Relaxed point defects in AlZn2NO2 (Pca21)

Each is one defect in a periodic cell, named by the atoms that it adds and removes. Nearby atoms may have rearranged, and its site needn't be the most stable one. Unless it was free, the lattice is the bulk crystal's, which may come from another functional.

Zn in place of one O atom (Al16N16O31Zn33, charge -1, atomic moments summing to 0.6 μB), loosely relaxed in r2SCAN:
96
Lattice="-10.9948 0 0 -5.4974 9.5997 0 -5.4974 0 -10.2444" pbc="T T T"
Zn -17.025 3.963 -10.195
Zn -14.297 5.638 -10.242
Zn -8.793 5.61 -10.185
N -11.52 0.644 -8.391
N -6.023 0.678 -8.428
N -19.763 8.939 -8.398
N -14.249 8.88 -8.393
O -8.565 2.184 -8.252
O -14.222 5.622 -8.261
O -8.341 5.776 -8.279
O -16.793 7.323 -8.262
O -14.207 2.217 -8.249
O -16.975 3.95 -8.221
O -11.333 7.367 -8.187
Zn -10.936 4.118 -8.139
Zn -13.257 3.929 -7.927
Al -7.723 0.681 -7.723
Al -13.265 0.765 -7.711
Zn -16.124 2.273 -7.709
Zn -16.084 5.579 -7.663
Zn -13.302 7.274 -7.719
Zn -18.669 7.48 -7.699
Al -15.977 8.815 -7.723
Al -10.5 8.915 -7.719
Zn -7.92 3.977 -7.636
Zn -10.414 1.983 -7.509
Zn -10.084 6.056 -7.372
N -13.19 0.684 -5.837
N -7.68 0.662 -5.847
O -13.294 3.984 -5.844
N -15.941 8.9 -5.849
N -10.437 8.934 -5.846
O -5.095 2.267 -5.662
O -16.073 5.609 -5.684
O -13.363 7.328 -5.668
O -7.838 7.357 -5.653
O -7.822 3.977 -5.634
O -10.573 2.186 -5.527
O -10.553 5.752 -5.474
Zn -14.112 2.308 -5.194
Zn -11.404 3.988 -5.225
Zn -14.167 5.582 -5.154
Al -14.211 8.853 -5.153
Al -11.478 0.682 -5.105
Al -5.95 0.746 -5.146
Zn -8.61 2.245 -5.131
Zn -5.93 3.964 -5.105
Zn -16.872 7.312 -5.137
Zn -11.455 7.427 -5.074
Al -8.714 8.875 -5.141
Zn -8.636 5.641 -5.034
N -6.047 0.685 -3.277
N -14.298 8.903 -3.282
N -8.807 8.913 -3.273
N -11.562 0.637 -3.249
O -11.407 3.966 -3.201
O -14.147 5.594 -3.169
O -8.645 2.225 -3.116
O -3.131 2.269 -3.133
O -5.916 3.97 -3.13
O -8.652 5.655 -3.087
O -5.878 7.308 -3.106
O -11.41 7.352 -3.053
Al -7.783 0.717 -2.586
Al -2.303 0.734 -2.587
Zn -10.61 2.258 -2.627
Zn -5.083 2.27 -2.592
Zn -7.822 3.955 -2.646
Zn -10.558 5.611 -2.572
Zn -13.37 7.309 -2.581
Zn -7.825 7.354 -2.567
Al -16.029 8.835 -2.575
Al -10.536 8.869 -2.571
Zn -13.264 3.966 -2.546
Zn -5.021 5.601 -2.532
N -7.719 0.669 -0.714
N -2.247 0.682 -0.72
O -8.118 3.963 -0.732
N -15.972 8.891 -0.706
N -10.466 8.922 -0.704
O -10.687 2.261 -0.576
O -5.184 2.3 -0.556
O -13.396 3.979 -0.579
O -10.682 5.609 -0.589
O -5.169 5.552 -0.576
O -13.411 7.318 -0.555
O -7.878 7.323 -0.529
Al -0.504 0.724 -0.052
Zn -8.742 2.228 -0.059
Zn -11.456 7.332 -0.065
Al -5.981 0.751 -0.025
Zn -3.221 2.27 -0.048
Zn -6.3 3.96 -0.017
Zn -5.91 7.283 -0.004
Al -14.232 8.85 -0.027
Al -8.729 8.851 -0.022

Zn in place of one O atom (Al16N16O31Zn33, charge -3, atomic moments summing to 0.6 μB), loosely relaxed in r2SCAN:
96
Lattice="-10.9948 0 0 -5.4974 9.5997 0 -5.4974 0 -10.2444" pbc="T T T"
Zn -11.542 3.926 -10.163
Zn -14.179 5.541 -10.184
N -11.489 0.605 -8.435
N -6.078 0.66 -8.425
N -19.777 8.913 -8.419
N -14.282 8.881 -8.41
O -8.654 2.22 -8.267
O -17.073 4.029 -8.278
O -11.15 4.047 -8.252
O -8.597 5.671 -8.301
Zn -14.087 2.909 -8.177
O -14.091 5.645 -8.22
O -16.841 7.286 -8.21
O -11.352 7.379 -8.231
Al -13.206 0.679 -7.741
Al -7.803 0.713 -7.743
Zn -10.634 2.25 -7.743
Zn -16.258 2.302 -7.708
Zn -7.921 3.958 -7.685
Zn -15.977 5.524 -7.668
Zn -10.427 5.733 -7.67
Zn -18.783 7.344 -7.734
Zn -13.295 7.346 -7.694
Al -15.997 8.809 -7.717
Al -10.511 8.905 -7.722
Zn -12.82 4.445 -7.094
N -13.193 0.641 -5.862
N -7.717 0.655 -5.867
N -15.954 8.899 -5.85
N -10.458 8.912 -5.852
Zn -14.143 2.44 -5.759
O -10.61 2.231 -5.666
O -7.889 3.981 -5.697
O -16.1 5.631 -5.679
O -10.6 5.629 -5.681
O -7.872 7.349 -5.689
O -5.228 2.258 -5.615
O -13.372 7.335 -5.635
Al -11.482 0.716 -5.161
Al -5.987 0.714 -5.154
Zn -8.655 2.245 -5.188
Zn -16.927 7.331 -5.153
Al -14.23 8.858 -5.16
Al -8.729 8.875 -5.155
Zn -5.985 3.982 -5.125
Zn -8.71 5.653 -5.116
Zn -11.416 7.334 -5.136
Zn -11.331 3.945 -4.966
Zn -14.268 5.682 -4.959
O -13.286 4.022 -4.899
N -11.559 0.639 -3.299
N -6.054 0.637 -3.295
N -14.31 8.907 -3.3
N -8.8 8.881 -3.29
O -8.618 2.225 -3.154
O -5.892 3.966 -3.16
O -8.639 5.631 -3.16
O -11.378 7.312 -3.095
O -5.897 7.317 -3.111
O -3.17 2.2 -2.965
O -11.269 3.967 -3.007
O -14.21 5.703 -2.97
Zn -13.287 3.934 -2.73
Al -7.777 0.705 -2.626
Al -2.303 0.715 -2.599
Zn -10.577 2.2 -2.615
Zn -5.077 2.242 -2.643
Zn -7.782 3.954 -2.63
Zn -7.84 7.322 -2.575
Zn -13.321 7.366 -2.552
Al -16.036 8.837 -2.602
Al -10.527 8.843 -2.595
Zn -10.483 5.641 -2.467
Zn -5.094 5.598 -2.478
N -7.696 0.612 -0.783
N -2.213 0.614 -0.722
O -13.337 3.95 -0.653
O -7.832 3.976 -0.706
N -15.953 8.876 -0.732
N -10.452 8.881 -0.73
O -10.674 2.197 -0.631
O -5.149 2.239 -0.558
O -10.583 5.602 -0.508
O -5.13 5.588 -0.518
O -13.357 7.316 -0.517
O -7.878 7.293 -0.542
Al -5.976 0.709 -0.063
Al -0.487 0.697 -0.053
Zn -8.671 2.204 -0.084
Zn -3.174 2.25 -0.127
Zn -11.466 3.914 -0.013
Zn -3.215 5.568 -0.044
Zn -11.403 7.304 -0.007
Zn -5.928 7.305 -0.024
Al -14.218 8.843 -0.047
Al -8.724 8.821 -0.034

Zn in place of one N atom (Al16N15O32Zn33, charge +3), relaxed in r2SCAN:
96
Lattice="-10.9948 0 0 -5.4974 9.5997 0 -5.4974 0 -10.2444" pbc="T T T"
Al -5.972 0.74 -10.24
Zn -14.174 2.29 -10.236
Zn -16.955 3.964 -10.18
Zn -11.466 3.987 -10.241
Zn -14.199 5.621 -10.203
Zn -8.725 5.629 -10.206
Zn -11.788 0.278 -9.217
N -6.043 0.67 -8.356
N -19.76 8.92 -8.391
N -14.264 8.884 -8.366
O -11.406 3.874 -8.27
O -8.694 2.201 -8.219
O -14.186 2.293 -8.177
O -16.948 3.967 -8.2
O -14.151 5.609 -8.232
O -8.665 5.615 -8.239
O -16.883 7.34 -8.24
O -11.354 7.297 -8.205
Al -7.775 0.722 -7.659
Zn -10.63 2.159 -7.735
Zn -7.86 3.941 -7.681
Zn -10.54 5.549 -7.67
Zn -16.024 5.578 -7.66
Zn -18.85 7.297 -7.669
Zn -13.277 7.282 -7.695
Al -10.555 8.832 -7.675
Zn -16.165 2.277 -7.644
Zn -13.265 3.989 -7.635
Al -13.553 0.779 -7.531
Al -15.859 8.618 -7.545
N -13.21 0.663 -5.772
N -7.698 0.669 -5.763
N -15.945 8.871 -5.764
N -10.449 8.909 -5.784
O -10.649 2.215 -5.724
O -13.332 3.987 -5.675
O -7.915 3.962 -5.706
O -16.089 5.63 -5.701
O -10.61 5.58 -5.7
O -13.366 7.308 -5.653
O -7.87 7.305 -5.65
O -5.12 2.272 -5.552
Zn -8.703 2.26 -5.163
Zn -6.046 4.027 -5.179
Zn -11.417 7.28 -5.182
Al -11.46 0.71 -5.117
Al -5.962 0.729 -5.09
Zn -14.114 2.297 -5.138
Zn -11.453 3.935 -5.088
Zn -14.222 5.611 -5.073
Zn -8.747 5.609 -5.078
Zn -16.935 7.287 -5.08
Al -14.194 8.823 -5.102
Al -8.71 8.814 -5.103
N -11.522 0.668 -3.26
O -5.974 4.082 -3.198
N -14.294 8.863 -3.239
N -8.755 8.882 -3.245
N -6.009 0.717 -3.092
O -8.656 2.264 -3.094
O -3.035 2.272 -3.124
O -11.375 3.954 -3.122
O -14.152 5.58 -3.101
O -8.658 5.615 -3.108
O -11.385 7.27 -3.11
O -5.885 7.32 -3.069
Zn -4.919 2.543 -2.914
Al -7.899 0.725 -2.635
Al -2.251 0.72 -2.567
Zn -13.334 7.279 -2.576
Al -10.463 8.709 -2.647
Al -16.042 8.843 -2.565
Zn -10.613 2.251 -2.546
Zn -13.221 3.987 -2.486
Zn -7.812 3.97 -2.52
Zn -10.516 5.571 -2.512
Zn -5.026 5.643 -2.503
Zn -7.81 7.29 -2.546
Al -5.848 0.934 -1.197
O -5.036 2.408 -0.761
N -7.632 0.701 -0.664
N -2.208 0.686 -0.693
N -15.95 8.927 -0.696
N -10.481 8.959 -0.701
O -10.604 2.266 -0.503
O -13.327 3.995 -0.523
O -7.85 3.967 -0.547
O -10.587 5.611 -0.536
O -5.104 5.639 -0.537
O -13.356 7.34 -0.527
O -7.886 7.337 -0.51
Zn -11.418 7.291 -0.065
Zn -3.143 2.279 -0.034
Zn -5.922 7.344 -0.012
Al -14.238 8.84 -0.036
Al -8.706 8.875 -0.003

Zn in place of one N atom (Al16N15O32Zn33, charge +5), loosely relaxed in r2SCAN:
96
Lattice="-10.9948 0 0 -5.4974 9.5997 0 -5.4974 0 -10.2444" pbc="T T T"
Zn -16.964 3.888 -10.236
Zn -14.141 5.589 -10.23
Zn -8.728 5.628 -10.202
Al -14.224 8.873 -10.243
Zn -17.665 9.034 -9.439
N -6.029 0.682 -8.359
N -19.693 8.929 -8.449
N -14.25 8.914 -8.363
O -16.918 3.993 -8.258
O -11.429 3.95 -8.265
O -14.148 5.665 -8.253
O -16.938 7.505 -8.298
O -14.195 2.336 -8.209
O -8.61 2.25 -8.216
O -8.675 5.611 -8.233
O -11.333 7.319 -8.223
Zn -7.767 4 -7.655
Zn -15.988 5.546 -7.684
Zn -13.228 7.299 -7.69
Al -10.572 8.842 -7.68
Al -7.756 0.743 -7.637
Zn -16.196 2.309 -7.643
Zn -13.292 4.021 -7.635
Zn -10.544 5.612 -7.64
Zn -18.909 7.261 -7.603
Al -13.763 0.822 -7.494
Zn -10.323 2.639 -7.501
Al -15.721 8.468 -7.466
N -13.189 0.684 -5.816
O -16.09 5.671 -5.752
N -15.935 8.89 -5.757
N -10.426 8.935 -5.799
N -7.678 0.689 -5.745
O -10.614 2.262 -5.651
O -13.347 4.008 -5.688
O -7.874 3.971 -5.697
O -10.597 5.597 -5.678
O -13.352 7.338 -5.654
O -5.103 2.286 -5.574
O -7.868 7.322 -5.641
Zn -11.398 7.303 -5.163
Al -11.451 0.739 -5.128
Al -5.942 0.757 -5.072
Zn -14.109 2.321 -5.115
Zn -8.638 2.28 -5.078
Zn -5.995 4.043 -5.146
Zn -14.224 5.636 -5.078
Zn -8.724 5.607 -5.071
Zn -16.943 7.301 -5.066
Al -8.697 8.83 -5.091
Al -14.175 8.852 -5.077
Zn -11.499 3.986 -5.049
N -11.545 0.672 -3.281
O -5.936 4.068 -3.184
N -14.307 8.876 -3.22
N -8.767 8.9 -3.241
O -8.645 2.271 -3.053
O -3.056 2.278 -3.123
O -11.404 3.939 -3.112
O -14.157 5.593 -3.113
O -8.619 5.612 -3.117
O -11.378 7.269 -3.082
O -5.9 7.312 -3.087
N -6.008 0.721 -3.043
Zn -4.937 2.504 -2.821
Al -7.886 0.727 -2.62
Al -2.265 0.736 -2.564
Zn -10.614 2.242 -2.565
Zn -10.476 5.529 -2.595
Zn -13.347 7.281 -2.613
Zn -7.821 7.304 -2.552
Al -10.475 8.738 -2.643
Al -16.079 8.844 -2.595
Zn -13.25 3.992 -2.49
Zn -7.774 3.975 -2.513
Zn -5.025 5.65 -2.503
Al -5.884 0.911 -1.058
N -2.25 0.689 -0.692
O -5.05 2.374 -0.669
N -16.056 8.9 -0.725
N -10.526 8.897 -0.664
N -7.683 0.655 -0.644
O -10.505 5.462 -0.602
O -10.608 2.216 -0.526
O -7.818 3.934 -0.544
O -13.338 4.007 -0.527
O -5.096 5.641 -0.537
O -7.921 7.336 -0.516
O -13.342 7.367 -0.51
Zn -11.344 7.081 -0.34
Al -14.374 8.827 -0.131
Al -0.519 0.734 -0.005
Zn -8.689 2.283 -0.012
Zn -3.144 2.291 -0.034
Zn -5.95 3.99 0
Zn -5.977 7.307 -0.037

Zn in place of one N atom (Al16N15O32Zn33, charge -1), loosely relaxed in r2SCAN:
96
Lattice="-10.9948 0 0 -5.4974 9.5997 0 -5.4974 0 -10.2444" pbc="T T T"
Zn -11.436 3.944 -10.206
Zn -14.191 5.581 -10.202
Zn -8.729 5.608 -10.21
N -6.068 0.7 -8.42
Zn -11.135 1.216 -8.429
N -14.249 8.855 -8.437
N -19.755 8.987 -8.396
O -16.955 3.95 -8.268
O -11.468 4.363 -8.297
O -16.88 7.23 -8.259
O -11.356 7.419 -8.256
O -8.7 2.224 -8.216
O -14.213 2.313 -8.24
O -14.187 5.608 -8.23
O -8.607 5.668 -8.244
Al -7.802 0.722 -7.721
Zn -16.15 2.279 -7.706
Zn -7.831 3.961 -7.691
Zn -13.277 7.266 -7.736
Zn -18.81 7.38 -7.716
Al -15.933 8.629 -7.739
Al -10.526 8.921 -7.73
Al -13.392 0.85 -7.615
Zn -13.264 3.973 -7.646
Zn -16.045 5.531 -7.645
Zn -10.445 5.82 -7.609
Zn -10.581 2.966 -7.213
N -15.969 8.934 -5.9
N -10.447 8.922 -5.857
N -13.225 0.702 -5.796
N -7.704 0.669 -5.846
O -5.136 2.264 -5.659
O -13.368 3.99 -5.661
O -7.866 3.974 -5.709
O -16.114 5.635 -5.679
O -13.386 7.33 -5.699
O -7.868 7.332 -5.689
O -10.595 5.622 -5.643
O -10.587 2.368 -5.308
Al -5.97 0.728 -5.162
Al -11.465 0.771 -5.156
Zn -11.437 7.339 -5.193
Al -8.713 8.847 -5.168
Al -14.226 8.856 -5.182
Zn -14.183 2.293 -5.118
Zn -8.605 2.261 -5.102
Zn -5.992 3.984 -5.108
Zn -14.241 5.64 -5.09
Zn -8.703 5.62 -5.077
Zn -16.927 7.346 -5.142
Zn -11.56 4.087 -4.91
N -11.542 0.635 -3.281
N -6.034 0.635 -3.277
N -14.301 8.887 -3.317
N -8.762 8.874 -3.321
O -11.4 7.277 -3.173
O -8.602 2.248 -3.077
O -3.124 2.236 -3.097
O -5.899 3.958 -3.141
O -14.138 5.599 -3.12
O -8.638 5.596 -3.109
O -5.869 7.317 -3.12
O -11.433 3.983 -2.976
Al -10.495 8.766 -2.71
Al -7.796 0.7 -2.639
Al -2.276 0.698 -2.609
Zn -10.583 2.24 -2.634
Zn -5.076 2.261 -2.649
Zn -5.031 5.607 -2.557
Zn -13.337 7.311 -2.599
Zn -7.812 7.303 -2.587
Al -16.022 8.84 -2.593
Zn -13.329 3.95 -2.463
Zn -7.763 3.958 -2.509
Zn -10.505 5.628 -2.501
N -10.389 8.732 -0.865
N -7.717 0.63 -0.772
N -2.217 0.643 -0.736
N -15.944 8.895 -0.72
O -10.607 2.224 -0.564
O -5.149 2.192 -0.573
O -5.086 5.595 -0.597
O -13.378 3.933 -0.499
O -7.831 3.933 -0.544
O -10.578 5.565 -0.537
O -13.371 7.319 -0.542
O -7.835 7.278 -0.548
Al -5.928 0.553 -0.397
Al -0.48 0.715 -0.051
Zn -8.655 2.229 -0.057
Zn -11.422 7.258 -0.055
Zn -5.892 7.295 -0.053
Al -8.698 8.8 -0.074
Zn -3.193 2.209 -0.01
Zn -11.468 3.918 -0.008
Al -14.216 8.847 -0.032

Zn in place of one N atom (Al16N15O32Zn33, charge +4, atomic moments summing to 0.6 μB), relaxed in r2SCAN:
96
Lattice="-10.9948 0 0 -5.4974 9.5997 0 -5.4974 0 -10.2444" pbc="T T T"
Zn -16.952 3.929 -10.205
Zn -14.181 5.607 -10.225
Zn -8.739 5.611 -10.205
Zn -17.491 9.427 -9.287
N -6.031 0.677 -8.359
N -19.716 8.917 -8.423
N -14.258 8.905 -8.366
O -11.428 3.926 -8.273
O -16.905 7.405 -8.286
O -8.635 2.232 -8.223
O -14.179 2.309 -8.196
O -16.917 3.981 -8.226
O -14.149 5.641 -8.249
O -8.671 5.607 -8.235
O -11.343 7.317 -8.212
Zn -7.792 3.975 -7.664
Zn -16.008 5.581 -7.683
Zn -10.544 5.592 -7.654
Zn -13.257 7.292 -7.693
Al -10.553 8.844 -7.678
Al -7.758 0.733 -7.649
Zn -16.165 2.289 -7.644
Zn -10.432 2.466 -7.587
Zn -13.292 4.01 -7.636
Zn -18.872 7.27 -7.638
Al -13.616 0.8 -7.523
Al -15.8 8.563 -7.512
N -13.2 0.674 -5.788
N -7.686 0.678 -5.756
N -15.941 8.881 -5.76
N -10.437 8.922 -5.793
O -10.628 2.239 -5.674
O -13.336 3.995 -5.683
O -7.888 3.967 -5.7
O -10.601 5.591 -5.692
O -16.088 5.651 -5.733
O -13.36 7.32 -5.655
O -5.11 2.277 -5.563
O -7.868 7.315 -5.648
Zn -6.011 4.035 -5.165
Zn -11.408 7.294 -5.176
Al -11.456 0.722 -5.117
Al -5.95 0.742 -5.079
Zn -14.113 2.308 -5.126
Zn -8.661 2.27 -5.114
Zn -11.474 3.969 -5.064
Zn -14.225 5.621 -5.077
Zn -8.734 5.608 -5.074
Zn -16.937 7.291 -5.073
Al -14.184 8.835 -5.092
Al -8.705 8.821 -5.095
N -11.533 0.671 -3.266
O -5.957 4.074 -3.193
N -14.301 8.865 -3.234
N -8.765 8.889 -3.24
N -6.012 0.72 -3.062
O -8.651 2.266 -3.073
O -3.048 2.274 -3.123
O -11.386 3.953 -3.115
O -14.161 5.58 -3.111
O -8.641 5.615 -3.113
O -11.387 7.276 -3.104
O -5.894 7.316 -3.079
Zn -4.934 2.519 -2.866
Al -7.894 0.721 -2.631
Al -2.26 0.727 -2.567
Zn -10.614 2.25 -2.555
Zn -10.5 5.565 -2.551
Zn -13.345 7.272 -2.596
Al -10.475 8.725 -2.641
Al -16.059 8.842 -2.579
Zn -13.235 3.988 -2.492
Zn -7.796 3.974 -2.52
Zn -5.029 5.646 -2.504
Zn -7.816 7.297 -2.546
Al -5.868 0.923 -1.115
N -7.665 0.664 -0.664
N -2.229 0.684 -0.694
O -5.045 2.395 -0.715
N -15.998 8.912 -0.71
N -10.511 8.92 -0.677
O -10.56 5.551 -0.569
O -10.607 2.241 -0.515
O -7.849 3.948 -0.548
O -13.327 3.996 -0.527
O -5.111 5.637 -0.538
O -13.373 7.325 -0.535
O -7.904 7.338 -0.511
Zn -11.421 7.183 -0.168
Al -14.3 8.813 -0.086
Al -0.495 0.735 -0.002
Zn -8.683 2.274 -0.005
Zn -3.143 2.283 -0.045
Zn -5.974 3.987 -0.007
Zn -5.95 7.327 -0.023
Al -8.72 8.874 -0.003

Al in place of one O atom (Al17N16O31Zn32, charge +1), loosely relaxed in r2SCAN:
96
Lattice="-10.9948 0 0 -5.4974 9.5997 0 -5.4974 0 -10.2444" pbc="T T T"
Zn -14.138 2.298 -10.241
Zn -16.963 3.955 -10.167
Zn -14.184 5.581 -10.159
Zn -11.334 3.966 -10.065
Al -9.03 3.872 -9.032
N -6.024 0.642 -8.415
N -11.55 0.784 -8.414
N -19.779 8.876 -8.416
N -14.288 8.976 -8.418
O -8.553 5.402 -8.255
O -14.125 2.283 -8.2
O -8.392 2.467 -8.199
O -16.714 4.008 -8.212
O -14.093 5.623 -8.186
O -11.37 7.222 -8.216
O -16.877 7.377 -8.223
Zn -18.862 7.264 -7.751
Al -13.298 0.73 -7.719
Al -7.764 0.803 -7.744
Zn -16.035 2.201 -7.711
Zn -11.062 2.596 -7.706
Zn -13.34 7.385 -7.704
Al -10.53 8.79 -7.732
Al -16.028 8.945 -7.732
Zn -10.946 5.319 -7.641
Zn -15.939 5.725 -7.621
Zn -13.169 3.989 -7.529
Zn -7.324 4.064 -7.233
N -7.726 0.711 -5.875
N -15.963 8.934 -5.87
N -10.474 8.89 -5.868
N -13.22 0.664 -5.843
O -10.641 2.305 -5.69
O -5.135 2.252 -5.656
O -10.61 5.57 -5.691
O -13.381 7.343 -5.651
O -7.901 7.288 -5.71
O -16.117 5.642 -5.649
O -13.455 3.991 -5.497
O -7.811 3.996 -5.439
Al -5.997 0.707 -5.187
Al -11.468 0.753 -5.189
Zn -11.408 7.304 -5.187
Zn -16.948 7.376 -5.19
Al -8.74 8.828 -5.189
Al -14.233 8.891 -5.183
Zn -14.179 2.224 -5.146
Zn -8.705 2.256 -5.145
Zn -11.529 3.963 -5.028
Zn -5.86 3.963 -4.995
Zn -8.773 5.646 -5.022
Zn -14.242 5.687 -5.02
N -6.077 0.634 -3.319
N -11.523 0.696 -3.319
N -14.307 8.935 -3.311
N -8.799 8.88 -3.316
O -8.642 2.289 -3.084
O -5.889 3.98 -3.064
O -11.363 7.297 -3.126
O -5.923 7.361 -3.144
O -3.139 2.237 -3.017
O -11.437 3.98 -3.038
O -8.664 5.591 -3.048
O -14.168 5.651 -2.989
Al -2.25 0.666 -2.662
Zn -5.156 2.221 -2.691
Zn -13.291 7.407 -2.667
Al -7.801 0.748 -2.605
Zn -10.584 2.254 -2.574
Zn -13.318 3.967 -2.567
Zn -5.12 5.675 -2.574
Zn -7.86 7.317 -2.569
Al -10.531 8.843 -2.62
Al -16.031 8.867 -2.62
Zn -7.767 3.956 -2.461
Zn -10.539 5.622 -2.475
N -2.152 0.582 -0.783
N -7.731 0.71 -0.731
O -5.183 2.215 -0.679
N -15.942 8.902 -0.742
N -10.453 8.92 -0.738
O -5.174 5.69 -0.608
O -13.291 7.418 -0.588
Zn -3.276 2.057 -0.511
O -10.626 2.28 -0.525
O -7.712 3.981 -0.463
O -10.592 5.591 -0.5
O -7.901 7.298 -0.525
O -2.488 3.97 -0.355
Zn -14.288 5.864 -0.316
Al -6.001 0.729 -0.054
Al -0.447 0.721 -0.037
Zn -11.357 7.337 -0.009
Zn -5.964 7.38 -0.011
Al -8.725 8.832 -0.036
Al -14.217 8.899 -0.045

Al in place of one O atom (Al17N16O31Zn32, charge +3), relaxed in r2SCAN:
96
Lattice="-10.9948 0 0 -5.4974 9.5997 0 -5.4974 0 -10.2444" pbc="T T T"
Zn -16.98 3.946 -10.176
Zn -14.271 5.632 -10.181
Zn -11.627 4.006 -9.855
Al -9.16 3.878 -9.206
N -11.546 0.715 -8.397
N -6.052 0.694 -8.425
N -19.786 8.891 -8.419
N -14.294 8.955 -8.422
O -8.703 5.362 -8.33
O -14.106 2.286 -8.201
O -8.654 2.467 -8.245
O -16.811 4.009 -8.216
O -14.086 5.622 -8.201
O -16.883 7.324 -8.228
O -11.372 7.28 -8.225
Al -7.797 0.797 -7.755
Zn -18.847 7.299 -7.759
Al -13.288 0.719 -7.708
Zn -16.061 2.231 -7.697
Zn -10.732 2.322 -7.663
Zn -10.702 5.511 -7.676
Zn -13.328 7.39 -7.695
Al -10.54 8.846 -7.734
Al -16.028 8.875 -7.72
Zn -13.337 3.969 -7.568
Zn -15.957 5.687 -7.597
Zn -7.461 4.065 -7.293
N -7.727 0.734 -5.885
N -15.959 8.906 -5.861
N -10.473 8.916 -5.871
N -13.21 0.678 -5.838
O -10.641 2.3 -5.689
O -5.118 2.287 -5.653
O -10.621 5.571 -5.734
O -7.896 7.281 -5.733
O -13.361 3.996 -5.602
O -16.087 5.615 -5.628
O -13.367 7.335 -5.648
O -7.842 4.008 -5.475
Al -11.462 0.727 -5.179
Al -5.986 0.741 -5.182
Zn -16.935 7.345 -5.155
Zn -11.399 7.329 -5.191
Al -8.733 8.831 -5.201
Al -14.222 8.89 -5.184
Zn -14.173 2.235 -5.146
Zn -8.684 2.257 -5.105
Zn -11.468 3.967 -5.012
Zn -5.909 3.97 -4.981
Zn -14.222 5.676 -5.011
Zn -8.774 5.665 -5.009
N -11.498 0.678 -3.32
N -6.051 0.675 -3.3
N -14.282 8.947 -3.312
N -8.784 8.864 -3.333
O -8.642 2.292 -3.077
O -8.678 5.595 -3.052
O -11.344 7.316 -3.138
O -5.893 7.322 -3.096
O -3.143 2.227 -2.994
O -11.432 3.978 -3.041
O -5.912 3.982 -3.034
O -14.17 5.643 -2.951
Al -2.224 0.634 -2.688
Zn -13.26 7.425 -2.702
Al -7.782 0.759 -2.595
Zn -10.583 2.244 -2.577
Zn -5.168 2.256 -2.62
Zn -13.306 3.953 -2.605
Zn -7.852 7.312 -2.572
Al -16.003 8.851 -2.614
Al -10.51 8.863 -2.626
Zn -7.798 3.964 -2.458
Zn -10.549 5.635 -2.482
Zn -5.132 5.64 -2.486
N -2.115 0.534 -0.808
N -7.69 0.747 -0.719
N -15.913 8.877 -0.733
N -10.422 8.973 -0.742
Zn -3.221 2.002 -0.624
O -13.244 7.462 -0.605
O -10.646 2.28 -0.534
O -7.835 4.001 -0.458
O -10.66 5.601 -0.51
Zn -14.192 5.896 -0.461
O -7.866 7.275 -0.524
O -5.097 2.379 -0.445
O -2.55 3.945 -0.379
O -5.077 5.518 -0.444
Al -0.433 0.705 -0.048
Al -5.965 0.768 -0.022
Zn -8.69 2.276 -0.018
Zn -5.92 7.334 -0.018
Zn -11.333 7.383 -0.016
Al -8.697 8.814 -0.04
Al -14.185 8.919 -0.046

Al in place of one O atom (Al17N16O31Zn32, charge +5), loosely relaxed in r2SCAN:
96
Lattice="-10.9948 0 0 -5.4974 9.5997 0 -5.4974 0 -10.2444" pbc="T T T"
Al -11.435 0.799 -10.215
O -10.419 5.274 -10.196
Zn -16.981 3.964 -10.096
Zn -14.281 5.635 -10.136
Al -9.296 3.992 -9.39
N -11.558 0.649 -8.371
N -6.053 0.728 -8.428
N -19.789 8.885 -8.412
N -14.302 8.956 -8.41
O -8.71 2.526 -8.285
O -14.118 2.257 -8.2
O -8.74 5.27 -8.207
O -16.891 7.281 -8.209
O -11.412 7.379 -8.242
O -16.826 4.004 -8.112
O -14.136 5.639 -8.143
Al -7.781 0.785 -7.77
Zn -18.839 7.281 -7.81
Al -13.284 0.703 -7.692
Zn -16.077 2.231 -7.675
Zn -13.336 7.398 -7.677
Al -16.034 8.81 -7.717
Al -10.54 8.911 -7.738
Zn -10.474 1.97 -7.566
Zn -13.658 3.944 -7.486
Zn -16.023 5.681 -7.505
Zn -10.39 5.974 -7.529
Zn -7.572 3.952 -7.303
N -7.737 0.744 -5.901
N -15.956 8.915 -5.86
N -10.474 8.917 -5.877
N -13.204 0.662 -5.828
O -7.911 7.283 -5.765
O -10.632 2.288 -5.671
O -10.635 5.603 -5.688
O -5.105 2.278 -5.587
O -13.361 3.979 -5.573
O -13.353 7.358 -5.633
O -7.847 3.992 -5.42
O -16.065 5.614 -5.433
Al -6.003 0.715 -5.191
Zn -16.995 7.408 -5.192
Al -8.741 8.828 -5.196
Al -14.227 8.902 -5.176
Al -11.471 0.722 -5.149
Zn -14.136 2.204 -5.13
Zn -8.693 2.231 -5.074
Zn -11.447 3.963 -5.05
Zn -11.401 7.364 -5.129
Zn -5.959 3.924 -5.012
Zn -14.11 5.689 -5.047
Zn -8.767 5.68 -5.017
N -11.502 0.685 -3.299
N -6.067 0.655 -3.305
N -8.793 8.875 -3.329
N -14.287 8.957 -3.306
O -8.672 2.248 -3.082
O -11.384 3.993 -3.082
O -8.7 5.673 -3.079
Zn -5.091 5.685 -3.063
O -11.337 7.328 -3.107
O -5.92 7.367 -3.11
O -3.121 2.233 -2.998
Zn -5.07 2.207 -2.871
O -14.142 5.629 -2.891
O -5.926 3.969 -2.849
Al -2.225 0.623 -2.667
Zn -13.221 7.492 -2.693
Al -7.781 0.76 -2.567
Zn -13.219 3.912 -2.58
Zn -8.023 3.976 -2.606
Al -16.001 8.869 -2.597
Al -10.501 8.869 -2.595
Zn -10.613 2.25 -2.547
Zn -7.859 7.344 -2.531
Zn -10.555 5.646 -2.444
N -2.109 0.514 -0.799
Zn -14.239 5.86 -0.805
N -7.659 0.761 -0.696
Zn -6.131 3.989 -0.736
N -15.901 8.856 -0.721
N -10.415 8.995 -0.718
O -7.995 4.005 -0.585
O -13.264 7.434 -0.599
Zn -3.151 2.002 -0.522
O -10.662 2.289 -0.516
O -10.665 5.607 -0.481
O -7.831 7.252 -0.492
O -2.499 3.957 -0.421
O -4.986 2.502 -0.111
Al -11.421 0.703 -0.049
Zn -8.704 2.27 -0.018
Zn -5.884 7.302 -0.004
Zn -11.35 7.386 -0.023
Al -8.687 8.801 -0.026
Al -14.167 8.906 -0.036
